Relaxed structures from a DFT study of these cases:
- solid Zn(C11H22N2OPS)2 (C11H22N2OPS has SMILES CC(C)P([S-])(=NC(=O)N1CCCC1)C(C)C); molecular crystal, 2 formula units per primitive cell
- gaseous Zn(C11H22N2OPS)2 (C11H22N2OPS has SMILES CC(C)P([S-])(=NC(=O)N1CCCC1)C(C)C); 2 formula units per primitive cell

They can include metastable forms, forms that only their symmetry keeps from distorting, and reference structures, such as a clean host or a free molecule. Many lattices were held, and may come from another functional.

The crystal (Zn(C11H22N2OPS)2), relaxed in rev-vdW-DF2 with the lattice free:
{"group": "P-1", "cell": {"a": 10.203, "b": 11.061, "c": 13.9, "alpha": 79.24, "beta": 86.66, "gamma": 64.61}, "sites": [["C", "2i", 0.0324, 0.6975, 0.0551], ["C", "2i", 0.0419, 0.4463, 0.3639], ["C", "2i", 0.0742, 0.8422, 0.1472], ["C", "2i", 0.0808, 0.4099, 0.6592], ["C", "2i", 0.0866, 0.0373, 0.3738], ["C", "2i", 0.0905, 0.16, 0.9719], ["C", "2i", 0.1295, 0.1501, 0.3876], ["C", "2i", 0.1543, 0.7264, 0.0897], ["C", "2i", 0.1742, 0.43, 0.3003], ["C", "2i", 0.1802, 0.9811, 0.8677], ["C", "2i", 0.1832, 0.1309, 0.4927], ["C", "2i", 0.2511, 0.7099, 0.5618], ["C", "2i", 0.2669, 0.3478, 0.0272], ["C", "2i", 0.3111, 0.6303, 0.4028], ["C", "2i", 0.4041, 0.6608, 0.3199], ["C", "2i", 0.4181, 0.2419, 0.0075], ["C", "2i", 0.4265, 0.9939, 0.1835], ["C", "2i", 0.4516, 0.1089, 0.2136], ["C", "2i", 0.454, 0.732, 0.4622], ["C", "2i", 0.4612, 0.9403, 0.6897], ["C", "2i", 0.4721, 0.3336, 0.626], ["C", "2i", 0.4842, 0.2977, 0.9188], ["H", "2i", 0.0008, 0.3632, 0.8845], ["H", "2i", 0.0086, 0.9583, 0.5828], ["H", "2i", 0.0406, 0.3351, 0.649], ["H", "2i", 0.0601, 0.0442, 0.2968], ["H", "2i", 0.0621, 0.6428, 0.9931], ["H", "2i", 0.0646, 0.8041, 0.2256], ["H", "2i", 0.0737, 0.4245, 0.4422], ["H", "2i", 0.0792, 0.1126, 0.0476], ["H", "2i", 0.0945, 0.1445, 0.5449], ["H", "2i", 0.1211, 0.3859, 0.7355], ["H", "2i", 0.1267, 0.9118, 0.1438], ["H", "2i", 0.1529, 0.4273, 0.2241], ["H", "2i", 0.1726, 0.3991, 0.6106], ["H", "2i", 0.1767, 0.937, 0.3989], ["H", "2i", 0.1944, 0.6764, 0.3835], ["H", "2i", 0.1998, 0.1566, 0.9657], ["H", "2i", 0.2, 0.3872, 0.9592], ["H", "2i", 0.2005, 0.517, 0.2983], ["H", "2i", 0.2066, 0.7616, 0.0259], ["H", "2i", 0.209, 0.3069, 0.0839], ["H", "2i", 0.2156, 0.1505, 0.3356], ["H", "2i", 0.2291, 0.2026, 0.5005], ["H", "2i", 0.2397, 0.6371, 0.1341], ["H", "2i", 0.268, 0.0268, 0.5149], ["H", "2i", 0.2716, 0.3373, 0.3285], ["H", "2i", 0.2749, 0.4348, 0.0497], ["H", "2i", 0.3399, 0.7603, 0.274], ["H", "2i", 0.3452, 0.5198, 0.4265], ["H", "2i", 0.3459, 0.1943, 0.2217], ["H", "2i", 0.3531, 0.023, 0.6969], ["H", "2i", 0.3595, 0.0262, 0.1161], ["H", "2i", 0.3705, 0.9544, 0.2426], ["H", "2i", 0.3877, 0.4371, 0.6012], ["H", "2i", 0.4091, 0.779, 0.0976], ["H", "2i", 0.4106, 0.8443, 0.4446], ["H", "2i", 0.4109, 0.3296, 0.8544], ["H", "2i", 0.4124, 0.1486, 0.9941], ["H", "2i", 0.4198, 0.2752, 0.672], ["H", "2i", 0.4427, 0.5837, 0.2723], ["H", "2i", 0.445, 0.8587, 0.6649], ["H", "2i", 0.469, 0.0905, 0.8278], ["H", "2i", 0.4737, 0.3018, 0.4727], ["H", "2i", 0.4817, 0.0191, 0.368], ["H", "2i", 0.4966, 0.3878, 0.9313], ["N", "2i", 0.0705, 0.087, 0.9003], ["N", "2i", 0.15, 0.6619, 0.5677], ["N", "2i", 0.3098, 0.9321, 0.9135], ["N", "2i", 0.336, 0.6895, 0.4818], ["O", "2i", 0.1465, 0.9394, 0.7955], ["O", "2i", 0.2784, 0.7724, 0.6226], ["P", "2i", 0.0242, 0.6815, 0.6474], ["P", "2i", 0.4609, 0.8163, 0.8844], ["S", "2i", 0.0798, 0.652, 0.7923], ["S", "2i", 0.4603, 0.6445, 0.8485], ["Zn", "2i", 0.2397, 0.7534, 0.7653]]}

A free molecule (22 C, 44 H, 4 N, 2 O, 2 P, 2 S and 1 Zn atoms), relaxed in rev-vdW-DF2:
77
pbc="F F F"
H -4.095 -3.279 -2.387
H -4.87 -1.897 -3.203
H -5.861 -3.066 -2.3
H -5.883 -3.089 0.237
H -4.788 -2.015 1.154
H -4.123 -3.394 0.238
H -1.816 1.803 -3.298
H -0.941 0.595 -2.318
H -1.902 1.863 -1.52
H -4.531 1.766 -1.656
H -4.304 1.825 -3.423
H -5.296 0.539 -2.7
H 3.304 -3.459 3.215
H 4.397 -2.136 3.698
H 5.069 -3.681 3.13
H 5.014 -4.314 0.673
H 4.168 -3.27 -0.505
H 3.232 -4.201 0.695
H 1.117 0.901 2.134
H 2.319 1.687 1.083
H 2.272 2.075 2.821
H 4.859 1.029 1.313
H 5.353 -0.054 2.641
H 4.701 1.559 3.007
H -4.634 2.166 1.342
H -4.711 1.107 2.768
H -1.216 2.952 2.499
H -1.127 1.446 3.439
H 1.787 1.912 -3.097
H 1.33 0.286 -3.652
H 4.76 -0.691 -2.819
H 4.967 0.667 -1.69
H -3.851 4.056 2.648
H -4.915 3.29 3.853
H -3.006 2.063 4.832
H -2.319 3.682 4.553
H 3.261 0.107 -5.099
H 2.969 1.859 -5.234
H 4.599 2.317 -3.431
H 5.426 1.063 -4.388
H -5.524 -0.932 -0.971
H -3.039 -0.389 -3.297
H 5.191 -1.908 1.32
H 2.962 -0.273 3.378
N -3.306 0.132 0.368
N 3.238 -0.717 -0.296
O -1.062 0.506 1.026
O 1.12 -0.009 -1.087
S -1.668 -2.175 -1.088
S 1.157 -2.174 1.622
C -2.34 0.684 1.109
C 2.403 -0.153 -1.174
N -2.75 1.545 2.081
N 2.971 0.334 -2.312
C -4.898 -2.531 -2.303
C -4.892 -2.606 0.233
C -1.867 1.183 -2.387
C -4.391 1.148 -2.557
C 4.254 -2.956 2.977
C 4.16 -3.632 0.533
C 2.154 1.261 2.087
C 4.607 0.693 2.331
C -4.144 1.934 2.299
C -1.823 2.185 3.016
C 2.188 0.926 -3.399
C 4.409 0.331 -2.577
C -4.018 3.139 3.237
C -2.762 2.807 4.056
C 3.215 1.051 -4.53
C 4.535 1.273 -3.779
C -4.753 -1.723 -1.01
C -3.119 0.301 -2.437
C 4.261 -2.469 1.526
C 3.172 0.155 2.381
P -3.168 -0.793 -0.945
P 2.929 -1.245 1.196
Zn -0.114 -0.972 0.119

A free molecule (22 C, 44 H, 4 N, 2 O, 2 P, 2 S and 1 Zn atoms), relaxed in rev-vdW-DF2:
77
pbc="F F F"
H -5.911 -2.764 -2.525
H -4.154 -3.053 -2.559
H -4.842 -1.626 -3.377
H -6.016 -2.824 0.009
H -4.906 -1.812 0.978
H -4.273 -3.205 0.061
H -1.634 1.943 -3.312
H -0.842 0.684 -2.325
H -1.775 1.978 -1.537
H -4.399 1.994 -1.761
H -4.112 2.071 -3.517
H -5.18 0.817 -2.85
H 3.066 -3.621 3.258
H 4.194 -2.349 3.793
H 4.822 -3.913 3.225
H 4.82 -4.513 0.759
H 4.053 -3.421 -0.43
H 3.044 -4.329 0.728
H 1.09 0.839 2.165
H 2.356 1.587 1.163
H 2.27 1.957 2.903
H 4.859 0.822 1.466
H 5.265 -0.296 2.795
H 4.668 1.338 3.16
H -4.581 2.337 1.274
H -4.738 1.239 2.663
H -1.169 2.953 2.543
H -1.162 1.416 3.438
H 1.953 1.858 -3.047
H 1.434 0.255 -3.613
H 4.797 -0.878 -2.701
H 5.038 0.47 -1.568
H -3.762 4.153 2.658
H -4.887 3.393 3.811
H -3.053 2.064 4.8
H -2.297 3.663 4.589
H 3.387 -0.014 -5.015
H 3.18 1.749 -5.156
H 4.787 2.133 -3.317
H 5.578 0.842 -4.255
H -5.526 -0.667 -1.151
H -2.945 -0.196 -3.387
H 5.071 -2.124 1.443
H 2.844 -0.424 3.452
N -3.307 0.276 0.276
N 3.215 -0.839 -0.217
O -1.069 0.543 1.004
O 1.151 -0.035 -1.057
S -1.725 -2.076 -1.169
S 1.023 -2.232 1.62
C -2.341 0.768 1.058
C 2.428 -0.237 -1.114
N -2.744 1.619 2.042
N 3.045 0.227 -2.236
C -4.927 -2.271 -2.489
C -5.006 -2.385 0.045
C -1.739 1.312 -2.414
C -4.256 1.385 -2.667
C 4.042 -3.153 3.057
C 3.998 -3.795 0.602
C 2.142 1.157 2.155
C 4.561 0.485 2.471
C -4.126 2.056 2.235
C -1.818 2.195 3.02
C 2.315 0.854 -3.34
C 4.487 0.159 -2.467
C -3.979 3.226 3.214
C -2.76 2.822 4.054
C 3.372 0.931 -4.447
C 4.684 1.092 -3.667
C -4.789 -1.49 -1.179
C -3.024 0.483 -2.519
C 4.114 -2.65 1.613
C 3.104 0.006 2.468
P -3.168 -0.631 -1.049
P 2.842 -1.37 1.258
Zn -0.157 -0.96 0.101
